Relaxed point defects in DyNbO4 (I41/a)

Each is one defect in a periodic cell, named by the atoms that it adds and removes. Nearby atoms may have rearranged, and its site needn't be the most stable one. Unless it was free, the lattice is the bulk crystal's, which may come from another functional.

O in place of one Nb atom (Dy10Nb9O41, charge +1), loosely relaxed in r2SCAN:
60
Lattice="7.7867 2.5956 -5.4826 -2.5956 7.7867 -5.4826 7.7867 2.5956 5.4826" pbc="T T T"
O 6.023 10.52 -7.935
O 4.396 7.762 -7.773
Nb 4.973 9.341 -6.926
Dy 7.759 6.625 -6.786
O 6.617 8.566 -5.899
O 9.209 10.007 -5.854
O 1.315 8.054 -5.803
O 6.419 9.964 -5.397
O -1.296 7.552 -5.18
O 1.419 5.514 -5.118
O 9.165 7.435 -5.072
O 4.013 7.522 -5.102
O 11.807 10.809 -5.125
O 6.542 5.841 -4.974
Nb 0.052 6.517 -4.261
Dy 2.623 3.839 -4.225
Nb 10.391 11.658 -4.204
Dy 7.662 3.966 -4.149
Dy 2.566 9.115 -4.093
Nb 10.383 6.483 -3.978
Dy 7.975 9.074 -3.966
Nb 5.168 6.582 -3.941
O 4.202 5.134 -3.156
O -0.826 5.284 -3.15
O 9.266 5.203 -3.126
O 0.971 7.699 -3.092
O 11.499 7.774 -3.114
O 9.644 10.313 -3.123
O 6.106 2.513 -3.031
O 6.258 7.852 -3.01
O 11.808 5.187 -2.455
O 3.357 2.536 -2.394
O 3.634 7.738 -2.426
O 8.928 7.746 -2.375
O 6.948 10.377 -2.386
O 1.743 5.019 -2.307
O 6.706 5.174 -2.235
O 13.902 8.017 -2.206
Nb 13.022 6.467 -1.573
Dy 4.981 3.841 -1.409
Dy 10.358 3.817 -1.428
Nb 2.652 6.423 -1.408
Nb 7.831 6.477 -1.423
Dy 5.201 9.194 -1.419
Dy 10.534 9.057 -1.316
Nb 2.539 1.26 -1.248
O 1.05 2.22 -0.554
O 6.237 2.309 -0.386
O 9.079 5.479 -0.437
O 4.028 5.605 -0.378
O 11.713 7.306 -0.415
O 14.089 5.584 -0.257
O 6.628 7.472 -0.328
O 3.681 2.873 0.315
O 11.516 4.662 0.4
O 6.617 4.798 0.676
O 7.599 4.171 1.354
Dy 5.26 6.615 1.427
O 8.305 5.017 2.067
O 6.549 2.738 2.6

O in place of one Nb atom (Dy10Nb9O41, charge +3, atomic moments summing to 1.7 μB), loosely relaxed in r2SCAN:
60
Lattice="7.7867 2.5956 -5.4826 -2.5956 7.7867 -5.4826 7.7867 2.5956 5.4826" pbc="T T T"
O 6.084 10.541 -7.962
O 4.2 7.782 -7.862
Nb 4.977 9.32 -7.048
Dy 7.815 6.691 -6.842
O 1.255 7.982 -5.857
O 6.511 8.468 -5.907
O 9.139 9.948 -5.879
O 6.414 9.905 -5.499
O -1.259 7.568 -5.184
O 6.34 5.6 -5.138
O 3.903 7.398 -5.139
O 9.025 7.422 -5.05
O 11.698 10.774 -5.124
Dy 2.523 8.914 -4.286
Dy 2.603 3.799 -4.176
Nb 0.001 6.497 -4.227
Nb 10.429 6.521 -4.155
Dy 7.836 4.017 -4.124
Nb 10.383 11.637 -4.082
Nb 5.098 6.546 -3.965
Dy 7.873 9.043 -3.961
O 9.702 5.109 -3.167
O 4.211 5.155 -3.05
O -0.966 5.363 -3.093
O 0.981 7.703 -3.117
O 6.14 7.85 -3.099
O 9.474 10.298 -3.108
O 6.188 2.559 -3.041
O 11.478 7.636 -3.025
O 3.464 2.498 -2.415
O 1.723 5.086 -2.367
O 8.789 7.681 -2.36
O 3.62 7.753 -2.448
O 6.784 10.405 -2.401
O 6.866 5.234 -2.276
O 12.408 5.172 -2.319
O 13.932 8.143 -2.236
Dy 10.364 3.723 -1.379
Dy 5.083 3.859 -1.378
Nb 2.644 6.448 -1.413
Dy 10.396 9.005 -1.38
Nb 2.52 1.239 -1.326
Dy 5.242 9.071 -1.308
Nb 7.86 6.471 -1.237
Nb 13.196 6.855 -1.141
O 1.198 2.322 -0.506
O 9.221 5.424 -0.452
O 6.322 2.256 -0.407
O 3.893 5.517 -0.288
O 14.381 5.644 -0.324
O 11.616 7.397 -0.295
O 6.493 7.501 -0.307
O 3.863 2.861 0.321
O 11.718 4.738 0.338
O 9.04 7.986 0.325
O 6.746 4.989 0.58
O 7.661 4.363 1.389
Dy 5.191 6.582 1.434
O 8.426 5.219 2.059
O 5.871 2.811 2.677

O in place of one Nb atom (Dy10Nb9O41, charge -1, atomic moments summing to 1.7 μB), loosely relaxed in r2SCAN:
60
Lattice="7.7867 2.5956 -5.4826 -2.5956 7.7867 -5.4826 7.7867 2.5956 5.4826" pbc="T T T"
O 6.779 7.953 -8.555
O 4.157 7.792 -7.88
O 6.077 10.592 -7.705
Nb 5.128 9.149 -6.932
Dy 7.682 6.624 -6.829
O 8.942 9.91 -5.908
O 1.251 7.977 -5.812
O 6.437 8.314 -5.845
O 1.341 5.418 -5.077
O 6.48 5.693 -5.107
O 3.828 7.286 -5.095
O 9.002 7.432 -5.07
O -1.32 7.63 -5.065
O 11.645 10.778 -5.099
Nb -0.028 6.478 -4.261
Dy 2.724 3.814 -4.188
Nb 10.415 6.483 -4.228
Dy 2.583 8.978 -4.172
Dy 7.776 4.016 -4.11
Nb 5.165 6.503 -4.021
Dy 7.744 9.024 -3.982
Nb 10.403 11.632 -3.949
O 9.585 5.119 -3.264
O 6.222 2.619 -3.052
O 4.277 5.089 -3.1
O 0.946 7.651 -3.121
O 11.379 7.697 -3.131
O 5.959 7.95 -3.114
O 9.433 10.233 -3.105
O 6.846 5.355 -2.499
O 3.624 2.438 -2.413
O 1.684 4.969 -2.363
O 12.114 5.072 -2.39
O 13.933 7.969 -2.383
O 3.507 7.671 -2.347
O 8.611 7.727 -2.3
O 6.855 10.32 -2.245
Nb 13.098 6.513 -1.524
Dy 10.463 3.897 -1.406
Nb 2.489 6.394 -1.392
Dy 10.351 8.929 -1.393
Nb 2.592 1.267 -1.321
Dy 5.29 3.941 -1.313
Dy 5.114 9.162 -1.323
Nb 7.705 6.392 -1.14
O 1.25 2.349 -0.527
O 9.289 5.58 -0.528
O 11.712 7.293 -0.456
O 6.453 2.178 -0.347
O 3.781 5.484 -0.322
O 14.316 5.702 -0.347
O 6.555 7.755 -0.269
O 6.493 5.222 0.055
O 3.896 2.848 0.267
O 11.766 4.7 0.409
O 9.174 3.227 0.666
Dy 5.228 6.516 1.309
O 8.272 3.946 1.39
O 8.84 4.955 2.102
O 6.468 2.615 2.546

O in place of one Nb atom (Dy10Nb9O41, charge -3), loosely relaxed in r2SCAN:
60
Lattice="7.7867 2.5956 -5.4826 -2.5956 7.7867 -5.4826 7.7867 2.5956 5.4826" pbc="T T T"
O 4.185 7.854 -7.864
O 6.032 10.475 -7.677
Dy 7.746 6.564 -6.844
Nb 5.079 9.138 -6.787
O 8.975 9.85 -5.926
O 1.183 8.067 -5.837
O 6.446 8.208 -5.837
O 1.408 5.493 -5.081
O 6.554 5.688 -5.091
O 9.076 7.344 -5.052
O 3.839 7.439 -5.142
O 11.668 10.817 -5.065
O -1.437 7.541 -5.031
O 6.763 10.839 -4.889
Nb -0.033 6.498 -4.304
Dy 2.728 3.816 -4.224
Dy 7.714 3.957 -4.118
Nb 5.161 6.507 -4.133
Dy 2.511 9.124 -4.078
Nb 10.377 6.452 -3.978
Dy 7.775 8.983 -4.005
Nb 10.397 11.679 -3.956
O 9.4 5.027 -3.222
O 11.385 7.865 -3.151
O 4.239 5.181 -3.133
O -0.897 5.285 -3.127
O 0.892 7.692 -3.133
O 5.974 7.865 -3.127
O 9.426 10.283 -3.097
O 6.192 2.652 -3.031
O 6.795 5.295 -2.483
O 3.727 2.518 -2.383
O 1.724 4.937 -2.364
O 11.723 5.296 -2.448
O 3.447 7.754 -2.384
O 13.962 7.974 -2.394
O 8.728 7.641 -2.333
O 6.902 10.145 -2.221
Nb 13.129 6.437 -1.648
Nb 2.539 1.277 -1.487
Dy 10.367 3.846 -1.361
Nb 2.528 6.398 -1.443
Dy 10.374 8.965 -1.369
Dy 5.061 9.204 -1.379
Dy 5.245 3.984 -1.31
Nb 7.68 6.347 -1.162
O 1.207 2.223 -0.562
O 9.253 5.578 -0.485
O 11.783 7.355 -0.456
O 3.878 5.628 -0.397
O 6.377 2.257 -0.298
O 14.228 5.678 -0.305
O 6.611 7.767 -0.329
O 6.494 5.251 0.063
O 3.835 3.009 0.353
O 11.756 4.689 0.375
Dy 5.256 6.556 1.307
O 8.432 3.848 1.379
O 9.193 4.78 2.215
O 6.405 2.593 2.664

O in place of one Nb atom (Dy10Nb9O41, charge -5), loosely relaxed in r2SCAN:
60
Lattice="7.7867 2.5956 -5.4826 -2.5956 7.7867 -5.4826 7.7867 2.5956 5.4826" pbc="T T T"
O 4.048 7.903 -7.958
O 6.081 10.494 -7.714
Dy 7.858 6.451 -6.912
Nb 5.028 9.195 -6.839
O 5.963 7.597 -6.158
O 1.024 8.109 -5.817
O 8.977 9.935 -5.809
O 6.286 9.65 -5.29
O 1.375 5.5 -5.069
O 6.711 5.568 -5.095
O 9.062 7.418 -5.059
O 3.599 7.463 -5.069
O 11.578 10.785 -5.092
O -1.551 7.44 -4.992
Nb 5.172 6.508 -4.434
Nb -0.019 6.589 -4.305
Dy 2.718 3.867 -4.078
Dy 7.799 3.958 -4.072
Dy 2.478 9.181 -4.088
Nb 10.341 6.499 -3.961
Dy 7.792 9.034 -3.91
Nb 10.41 11.701 -3.89
O 5.92 7.775 -3.26
O 4.378 5.205 -3.231
O -0.827 5.282 -3.173
O 11.295 7.947 -3.16
O 9.431 5.092 -3.108
O 0.855 7.79 -3.113
O 6.281 2.655 -3.031
O 9.322 10.372 -3.025
O 3.874 2.538 -2.35
O 6.929 5.229 -2.361
O 11.745 5.349 -2.358
O 13.947 7.964 -2.427
O 1.784 5.162 -2.316
O 8.697 7.667 -2.291
O 3.364 7.894 -2.313
O 6.793 10.207 -2.226
Nb 2.431 1.417 -1.621
Nb 13.172 6.447 -1.617
Dy 5.036 9.176 -1.4
Dy 10.367 3.869 -1.276
Dy 5.284 4.063 -1.321
Nb 2.563 6.538 -1.314
Dy 10.317 9.053 -1.333
Nb 7.727 6.336 -1.065
O 6.254 2.26 -0.389
O 9.333 5.632 -0.373
O 3.983 5.69 -0.412
O 11.873 7.518 -0.447
O 6.553 7.743 -0.378
O 1.374 2.232 -0.29
O 14.251 5.632 -0.299
O 6.566 5.25 0.169
O 3.902 3.153 0.442
O 11.757 4.764 0.466
O 9.294 3.217 0.617
Dy 5.264 6.599 1.341
O 6.44 2.656 2.622
O 9.139 5.192 2.647

O in place of one Nb atom (Dy10Nb9O41, charge -7, atomic moments summing to 1.9 μB), loosely relaxed in r2SCAN:
60
Lattice="7.7867 2.5956 -5.4826 -2.5956 7.7867 -5.4826 7.7867 2.5956 5.4826" pbc="T T T"
O 5.971 10.368 -7.811
O 4.418 7.863 -7.708
Dy 7.967 6.473 -6.842
Nb 5.257 9.22 -6.489
O 1.116 8.075 -5.928
O 8.982 10.035 -5.857
O 4.137 4.878 -5.843
O 6.522 7.897 -5.79
O 6.397 10.379 -5.269
O 6.694 5.503 -5.147
O -1.552 7.382 -5.128
O 9.249 7.546 -5.113
O 11.633 10.709 -5.07
O 1.594 5.637 -5.027
O 3.903 7.475 -4.987
Nb 0.019 6.529 -4.399
Nb 5.278 6.315 -4.206
Dy 2.591 3.838 -4.12
Dy 7.733 3.834 -4.109
Dy 7.749 9.008 -4.119
Dy 2.458 9.136 -4.074
Nb 10.334 11.711 -4.052
Nb 10.37 6.482 -3.798
O 4.218 5.101 -3.199
O -0.651 5.218 -3.169
O 0.709 7.907 -3.235
O 9.525 10.248 -3.162
O 6.116 2.647 -3.141
O 6.028 7.766 -3.136
O 11.53 7.883 -3.078
O 9.163 5.141 -3.012
O 6.592 5.272 -2.656
O 3.802 2.378 -2.412
O 11.67 5.32 -2.364
O 8.895 7.763 -2.403
O 1.841 5.176 -2.262
O 3.34 7.758 -2.269
O 6.828 10.199 -2.347
O 13.988 8.013 -2.211
Nb 13.134 6.436 -1.652
Nb 2.401 1.354 -1.559
Nb 7.784 6.333 -1.474
Dy 5.144 3.874 -1.357
Dy 5.062 9.078 -1.424
Dy 10.18 3.831 -1.298
Dy 10.53 9.095 -1.345
Nb 2.624 6.44 -1.139
O 6.213 2.13 -0.377
O 6.871 4.793 -0.401
O 4.187 5.672 -0.383
O 9.309 5.708 -0.445
O 6.688 7.576 -0.384
O 14.118 5.505 -0.284
O 1.331 2.185 -0.241
O 3.882 3.054 0.439
O 11.559 4.717 0.426
O 6.653 4.904 1.029
Dy 5.369 6.621 1.476
O 6.439 2.543 2.667
O 9.121 5.174 2.696

O in place of one Nb atom (Dy10Nb9O41, charge +4, atomic moments summing to 2.6 μB), loosely relaxed in r2SCAN:
60
Lattice="7.7867 2.5956 -5.4826 -2.5956 7.7867 -5.4826 7.7867 2.5956 5.4826" pbc="T T T"
O 6.754 8.03 -8.476
O 4.119 7.799 -7.945
O 6.139 10.631 -7.863
Nb 4.918 9.354 -7.187
Dy 7.862 6.606 -6.871
O 1.273 7.982 -5.867
O 9.025 9.979 -5.879
O 6.352 8.348 -5.837
O 6.299 9.655 -5.473
O 3.944 7.386 -5.151
O 11.613 10.735 -5.165
O 6.385 5.593 -5.125
O 9.01 7.444 -5.1
O -1.248 7.529 -5.14
Dy 2.56 8.905 -4.312
Dy 2.608 3.809 -4.166
Nb 0.013 6.492 -4.171
Nb 10.457 6.553 -4.232
Dy 7.894 4.037 -4.122
Nb 10.363 11.622 -4.076
Nb 5.108 6.513 -3.952
Dy 7.902 9.012 -3.917
O 9.721 5.167 -3.204
O 6.252 2.561 -3.075
O 4.219 5.125 -3.056
O 1.005 7.741 -3.125
O 11.435 7.672 -3.061
O 6.124 7.846 -3.1
O 9.41 10.33 -3.081
O 3.508 2.501 -2.432
O 1.693 5.141 -2.386
O 3.602 7.744 -2.432
O 6.756 10.396 -2.412
O 6.872 5.24 -2.269
O 12.421 5.208 -2.324
O 8.768 7.694 -2.337
O 13.9 8.149 -2.23
Dy 10.464 3.889 -1.455
Nb 2.562 1.211 -1.375
Dy 5.093 3.886 -1.38
Nb 2.594 6.484 -1.38
Dy 10.396 8.988 -1.372
Dy 5.246 9.052 -1.291
Nb 7.853 6.471 -1.215
Nb 13.224 6.857 -1.104
O 1.274 2.308 -0.507
O 6.361 2.253 -0.435
O 9.229 5.433 -0.444
O 3.856 5.504 -0.295
O 14.435 5.645 -0.335
O 11.627 7.398 -0.292
O 6.467 7.459 -0.275
O 3.926 2.873 0.32
O 11.765 4.782 0.324
O 9.024 7.985 0.35
O 6.773 4.952 0.618
O 7.679 4.335 1.414
Dy 5.172 6.574 1.431
O 8.442 5.201 2.102
O 5.875 2.822 2.656

O in place of one Nb atom (Dy10Nb9O41, charge +2, atomic moments summing to 0.9 μB), loosely relaxed in r2SCAN:
60
Lattice="7.7867 2.5956 -5.4826 -2.5956 7.7867 -5.4826 7.7867 2.5956 5.4826" pbc="T T T"
O 6.094 10.579 -7.951
O 4.244 7.797 -7.834
Nb 4.996 9.357 -7.032
Dy 7.769 6.688 -6.82
O 1.246 7.974 -5.857
O 6.517 8.52 -5.882
O 9.139 9.945 -5.884
O 6.428 9.96 -5.471
O -1.294 7.591 -5.194
O 6.394 5.698 -5.103
O 3.899 7.379 -5.117
O 9.053 7.438 -5.06
O 11.695 10.794 -5.114
Nb -0.015 6.501 -4.271
Dy 2.612 3.798 -4.175
Dy 2.531 8.941 -4.247
Dy 7.805 4.05 -4.116
Nb 10.445 6.534 -4.146
Nb 10.391 11.646 -4.054
Nb 5.123 6.544 -3.951
Dy 7.869 9.057 -3.958
O 9.67 5.132 -3.179
O 4.235 5.1 -3.087
O -0.948 5.363 -3.105
O 0.975 7.666 -3.136
O 11.479 7.693 -3.056
O 6.118 7.906 -3.098
O 9.507 10.277 -3.099
O 6.192 2.574 -3.013
O 3.467 2.486 -2.4
O 3.616 7.687 -2.426
O 8.8 7.689 -2.365
O 6.777 10.434 -2.416
O 1.726 5.028 -2.344
O 12.391 5.066 -2.316
O 6.844 5.272 -2.276
O 13.919 8.102 -2.235
Dy 10.437 3.766 -1.411
Dy 5.084 3.863 -1.371
Nb 2.626 6.409 -1.402
Dy 10.432 9.005 -1.361
Nb 2.51 1.245 -1.306
Nb 13.139 6.711 -1.286
Dy 5.151 9.131 -1.349
Nb 7.861 6.495 -1.232
O 1.159 2.325 -0.525
O 9.226 5.426 -0.476
O 6.334 2.275 -0.381
O 11.618 7.317 -0.364
O 3.922 5.518 -0.288
O 14.31 5.672 -0.252
O 6.495 7.54 -0.32
O 3.832 2.853 0.302
O 9.057 7.979 0.328
O 11.66 4.688 0.406
O 6.753 4.996 0.543
O 7.645 4.342 1.362
Dy 5.203 6.601 1.431
O 8.408 5.186 2.054
O 6.013 2.692 2.675

O in place of one Nb atom (Dy10Nb9O41, charge -2, atomic moments summing to 0.9 μB), loosely relaxed in r2SCAN:
60
Lattice="7.7867 2.5956 -5.4826 -2.5956 7.7867 -5.4826 7.7867 2.5956 5.4826" pbc="T T T"
O 4.221 7.808 -7.856
O 6.028 10.537 -7.686
Dy 7.706 6.604 -6.831
Nb 5.098 9.144 -6.831
O 8.96 9.892 -5.903
O 1.268 8.012 -5.79
O 6.482 8.314 -5.832
O 1.415 5.465 -5.068
O 6.525 5.722 -5.083
O 3.88 7.379 -5.108
O 9.071 7.389 -5.055
O -1.337 7.61 -5.059
O 11.682 10.794 -5.092
Nb 0.004 6.49 -4.279
Dy 2.748 3.818 -4.235
Dy 7.707 3.969 -4.123
Nb 10.399 6.446 -4.07
Dy 2.589 9.083 -4.06
Nb 5.177 6.509 -4.04
Dy 7.802 9 -3.977
Nb 10.404 11.642 -3.988
O 9.408 5.079 -3.247
O 11.399 7.8 -3.164
O 4.254 5.113 -3.127
O -0.93 5.323 -3.11
O 0.927 7.675 -3.105
O 6.01 7.918 -3.098
O 9.491 10.235 -3.11
O 6.168 2.619 -3.034
O 11.792 5.231 -2.49
O 6.781 5.322 -2.495
O 3.608 2.459 -2.414
O 1.708 4.945 -2.355
O 3.5 7.686 -2.361
O 13.946 7.967 -2.384
O 8.704 7.685 -2.322
O 6.934 10.278 -2.244
Nb 13.136 6.414 -1.655
Dy 10.403 3.873 -1.411
Nb 2.506 6.385 -1.404
Dy 10.424 8.934 -1.366
Dy 5.108 9.211 -1.364
Nb 2.604 1.27 -1.316
Dy 5.245 3.958 -1.312
Nb 7.687 6.375 -1.183
O 1.179 2.271 -0.576
O 9.258 5.578 -0.52
O 11.765 7.281 -0.481
O 3.845 5.554 -0.366
O 6.397 2.228 -0.307
O 14.225 5.662 -0.294
O 6.614 7.761 -0.308
O 6.503 5.222 0.054
O 3.811 2.892 0.281
O 11.72 4.659 0.382
O 9.151 3.17 0.658
Dy 5.26 6.539 1.302
O 8.265 3.93 1.368
O 8.865 4.91 2.086
O 6.491 2.584 2.658

O in place of one Nb atom (Dy10Nb9O41, charge -4, atomic moments summing to 0.9 μB), loosely relaxed in r2SCAN:
60
Lattice="7.7867 2.5956 -5.4826 -2.5956 7.7867 -5.4826 7.7867 2.5956 5.4826" pbc="T T T"
O 4.219 7.86 -7.908
O 6.015 10.484 -7.52
Dy 7.913 6.479 -6.918
Nb 5.038 9.108 -6.716
O 1.076 8.106 -5.874
O 6.427 8.067 -5.867
O 8.871 9.917 -5.873
O 3.827 7.523 -5.174
O 1.453 5.541 -5.072
O 6.685 5.634 -5.114
O 9.154 7.436 -5.083
O 11.554 10.754 -5.124
O -1.58 7.403 -4.976
O 5.836 10.181 -4.726
Nb 5.187 6.449 -4.308
Nb -0.019 6.549 -4.334
Dy 2.67 3.831 -4.103
Dy 7.757 3.929 -4.094
Dy 2.46 9.162 -4.123
Dy 7.734 8.93 -3.973
Nb 10.361 6.484 -3.94
Nb 10.361 11.691 -3.949
O 4.324 5.171 -3.222
O -0.791 5.265 -3.174
O 0.767 7.838 -3.185
O 11.367 7.911 -3.153
O 6.233 2.632 -3.098
O 9.373 5.084 -3.121
O 5.92 7.742 -3.146
O 9.401 10.265 -3.114
O 3.839 2.478 -2.404
O 6.837 5.225 -2.438
O 11.732 5.35 -2.414
O 13.955 8.026 -2.388
O 1.806 5.177 -2.322
O 8.719 7.65 -2.344
O 3.315 7.847 -2.348
O 6.827 10.167 -2.224
Nb 13.151 6.482 -1.651
Nb 2.418 1.384 -1.607
Dy 10.389 3.911 -1.371
Dy 10.347 9.034 -1.369
Dy 5.015 9.172 -1.418
Dy 5.257 3.996 -1.34
Nb 2.553 6.52 -1.262
Nb 7.694 6.304 -1.146
O 6.164 2.196 -0.426
O 9.295 5.626 -0.419
O 4.018 5.671 -0.425
O 11.873 7.491 -0.441
O 6.601 7.722 -0.385
O 1.321 2.196 -0.307
O 14.229 5.663 -0.337
O 6.587 5.197 0.126
O 3.85 3.112 0.403
O 11.719 4.74 0.397
O 9.473 3.234 0.709
Dy 5.3 6.575 1.308
O 6.418 2.653 2.602
O 9.108 5.186 2.637

Dy in place of one O atom (Dy11Nb10O39, charge +1, atomic moments summing to 1.9 μB), loosely relaxed in r2SCAN:
60
Lattice="7.7867 2.5956 -5.4826 -2.5956 7.7867 -5.4826 7.7867 2.5956 5.4826" pbc="T T T"
O 6.592 7.989 -8.413
O 4.016 7.71 -8.001
Dy 7.877 6.48 -6.87
Nb 5.22 8.637 -6.789
O 9.165 9.847 -5.868
O 1.258 8.064 -5.839
O 6.71 8.098 -5.787
O 6.367 5.618 -5.198
O 4.085 7.498 -5.185
O 6.604 10.794 -5.065
O 11.642 10.872 -5.082
O 9.127 7.208 -5.02
O -1.37 7.485 -4.964
Dy 7.655 4.036 -4.39
Dy 2.594 3.847 -4.218
Dy 2.639 9.101 -4.226
Nb -0.071 6.478 -4.085
Dy 7.844 9.073 -4.108
Nb 10.314 6.304 -3.902
Nb 5.267 6.527 -3.947
Nb 10.486 11.706 -3.88
O 6.331 2.745 -3.075
O 9.37 4.787 -3.052
O 4.103 5.242 -3.12
O 0.98 7.731 -3.095
O 11.443 7.654 -3.106
O 6.238 7.863 -2.997
O 9.313 10.416 -3.026
O 1.563 5.172 -2.483
O 11.994 5.186 -2.459
O 6.67 5.378 -2.474
O 8.929 7.647 -2.477
O 3.6 7.807 -2.475
O 3.656 2.557 -2.433
O 6.737 10.419 -2.377
Nb 2.611 6.462 -1.559
Nb 12.956 6.577 -1.54
Nb 2.646 1.265 -1.441
Dy 10.345 9.019 -1.396
Dy 7.856 3.824 -1.286
Dy 4.95 3.952 -1.341
Nb 7.745 6.708 -1.274
Dy 5.123 9.133 -1.346
Dy 10.768 3.847 -1.232
O 1.289 2.173 -0.478
O 6.504 2.208 -0.507
O 9.189 5.514 -0.486
O 14.264 5.666 -0.527
O 11.645 7.391 -0.457
O 3.881 5.657 -0.426
O 6.378 7.553 -0.213
O 6.536 4.81 0.291
O 8.947 8.049 0.296
O 3.799 2.928 0.359
O 11.837 4.791 0.44
Dy 5.135 6.482 1.32
Nb 7.827 3.897 1.579
O 6.741 2.54 2.363
O 8.867 5.278 2.388
O 6.256 5.233 2.984

Dy in place of one O atom (Dy11Nb10O39, charge +3), loosely relaxed in r2SCAN:
60
Lattice="7.7867 2.5956 -5.4826 -2.5956 7.7867 -5.4826 7.7867 2.5956 5.4826" pbc="T T T"
O 6.586 8.092 -8.4
O 3.994 7.667 -7.983
Dy 7.877 6.541 -6.869
Nb 5.118 8.655 -6.749
O 1.207 8.033 -5.814
O 6.622 8.11 -5.77
O 9.112 9.845 -5.843
O 6.389 5.617 -5.232
O 4.015 7.519 -5.203
O 11.628 10.848 -5.078
O 9.104 7.233 -4.984
O -1.397 7.465 -5.038
Dy 7.68 4.028 -4.48
Dy 2.647 3.865 -4.175
Dy 2.599 9.1 -4.212
Nb -0.077 6.489 -4.14
Dy 7.811 9.05 -4.09
Nb 5.246 6.527 -4.028
Nb 10.328 6.288 -3.937
Nb 10.508 11.687 -3.843
O 6.492 2.663 -3.069
O 9.381 4.766 -3.07
O 4.151 5.256 -3.117
O 0.856 7.738 -3.083
O 11.388 7.655 -3.089
O 6.129 7.862 -3.046
O 9.29 10.408 -3.015
O 12.018 5.217 -2.465
O 3.718 2.543 -2.423
O 1.622 5.161 -2.447
O 6.708 5.361 -2.43
O 8.776 7.659 -2.412
O 3.483 7.841 -2.435
O 6.707 10.432 -2.416
Nb 2.652 1.255 -1.463
Nb 2.613 6.458 -1.481
Nb 12.963 6.624 -1.543
Dy 7.95 3.748 -1.436
Dy 10.294 8.993 -1.384
Dy 5.104 9.101 -1.359
Dy 4.98 3.957 -1.347
Dy 10.863 3.911 -1.207
Nb 7.774 6.596 -1.209
O 14.258 5.667 -0.569
O 1.335 2.215 -0.492
O 6.466 2.247 -0.502
O 9.269 5.506 -0.515
O 3.932 5.644 -0.396
O 11.669 7.424 -0.431
O 6.422 7.512 -0.223
O 6.757 4.798 0.248
O 8.948 7.988 0.31
O 3.823 2.942 0.359
O 9.086 3.033 0.386
O 11.886 4.815 0.476
Dy 5.11 6.517 1.349
Nb 7.849 3.897 1.603
O 6.755 2.578 2.359
O 8.887 5.241 2.42
O 6.275 5.256 2.937

Dy in place of one O atom (Dy11Nb10O39, charge +5), loosely relaxed in r2SCAN:
60
Lattice="7.7867 2.5956 -5.4826 -2.5956 7.7867 -5.4826 7.7867 2.5956 5.4826" pbc="T T T"
O 6.533 8.222 -8.339
O 4.032 7.524 -7.956
Dy 7.886 6.569 -6.866
Nb 4.981 8.532 -6.706
O 3.945 9.956 -5.976
O 9.061 9.899 -5.868
O 1.252 8.029 -5.836
O 6.534 8.142 -5.748
O 4.009 7.443 -5.254
O 6.415 5.643 -5.18
O -1.349 7.502 -5.103
O 11.593 10.808 -5.085
O 9.092 7.293 -5.007
Dy 7.715 4.014 -4.501
Dy 2.638 3.893 -4.162
Dy 2.568 9.067 -4.175
Nb -0.093 6.511 -4.138
Dy 7.801 9.106 -4.112
Nb 10.314 6.281 -4.007
Nb 5.256 6.521 -3.994
Nb 10.497 11.697 -3.872
O 9.399 4.781 -3.089
O 4.24 5.192 -3.118
O 11.369 7.595 -3.099
O 0.823 7.775 -3.084
O 9.356 10.408 -3.056
O 6.705 2.509 -2.993
O 6.176 7.813 -2.976
O 1.641 5.2 -2.455
O 12.076 5.194 -2.478
O 3.515 7.777 -2.474
O 3.746 2.531 -2.422
O 8.731 7.766 -2.444
O 6.73 10.48 -2.443
O 6.785 5.348 -2.325
Nb 12.96 6.62 -1.545
Nb 2.67 1.272 -1.431
Dy 7.931 3.763 -1.45
Nb 2.589 6.483 -1.441
Dy 10.264 8.941 -1.387
Dy 5.091 9.121 -1.359
Dy 4.943 3.966 -1.299
Nb 7.734 6.74 -1.253
Dy 10.864 3.977 -1.226
O 9.121 5.558 -0.592
O 1.356 2.269 -0.476
O 14.252 5.666 -0.55
O 3.897 5.617 -0.374
O 11.656 7.398 -0.437
O 6.407 7.549 -0.177
O 3.833 2.893 0.334
O 9.081 3.097 0.32
O 6.698 4.693 0.255
O 8.92 7.991 0.307
O 11.889 4.852 0.486
Dy 5.113 6.458 1.332
Nb 7.857 3.904 1.629
O 6.794 2.54 2.341
O 8.868 5.288 2.41
O 6.282 5.256 2.946

Dy in place of one O atom (Dy11Nb10O39, charge -1), loosely relaxed in r2SCAN:
60
Lattice="7.7867 2.5956 -5.4826 -2.5956 7.7867 -5.4826 7.7867 2.5956 5.4826" pbc="T T T"
O 6.616 7.777 -8.533
O 4.02 7.805 -7.961
Nb 5.426 8.896 -7.038
Dy 7.828 6.45 -6.907
O 3.937 9.962 -5.974
O 6.638 8.095 -5.852
O 9.166 9.79 -5.862
O 1.197 8.09 -5.834
O 6.322 5.576 -5.258
O 3.872 7.32 -5.082
O 6.651 10.727 -5.113
O 11.633 10.881 -5.066
O 9.046 7.165 -4.98
O -1.424 7.473 -4.933
Dy 7.68 4.085 -4.353
Dy 2.596 3.861 -4.187
Dy 2.686 9.099 -4.247
Dy 7.822 9.051 -4.132
Nb 5.227 6.527 -3.993
Nb -0.119 6.565 -3.983
Nb 10.337 6.339 -3.903
Nb 10.518 11.702 -3.813
O 4.099 5.233 -3.069
O 11.377 7.735 -3.078
O 1.097 7.763 -3.082
O 6.134 7.935 -3.14
O 6.44 2.735 -3.034
O 9.419 4.85 -3.041
O 9.303 10.392 -3.026
O 1.533 5.148 -2.461
O 6.7 5.451 -2.527
O 3.731 2.552 -2.418
O 12.024 5.226 -2.443
O 8.841 7.67 -2.396
O 3.619 7.827 -2.428
O 6.754 10.373 -2.387
Nb 2.615 6.452 -1.582
Nb 2.629 1.274 -1.497
Nb 12.97 6.584 -1.49
Dy 5.111 9.146 -1.368
Dy 7.89 3.875 -1.3
Dy 5.013 3.979 -1.316
Dy 10.339 9.067 -1.347
Dy 10.795 3.816 -1.232
Nb 7.775 6.646 -1.178
O 1.293 2.162 -0.488
O 14.299 5.67 -0.507
O 11.597 7.36 -0.452
O 9.244 5.485 -0.419
O 3.839 5.638 -0.394
O 6.297 7.518 -0.339
O 6.532 4.887 0.271
O 3.828 2.969 0.381
O 8.872 8.005 0.36
O 11.873 4.774 0.47
Dy 5.109 6.486 1.311
Nb 7.845 3.872 1.498
O 6.764 2.532 2.328
O 8.934 5.205 2.402
O 6.237 5.193 2.959
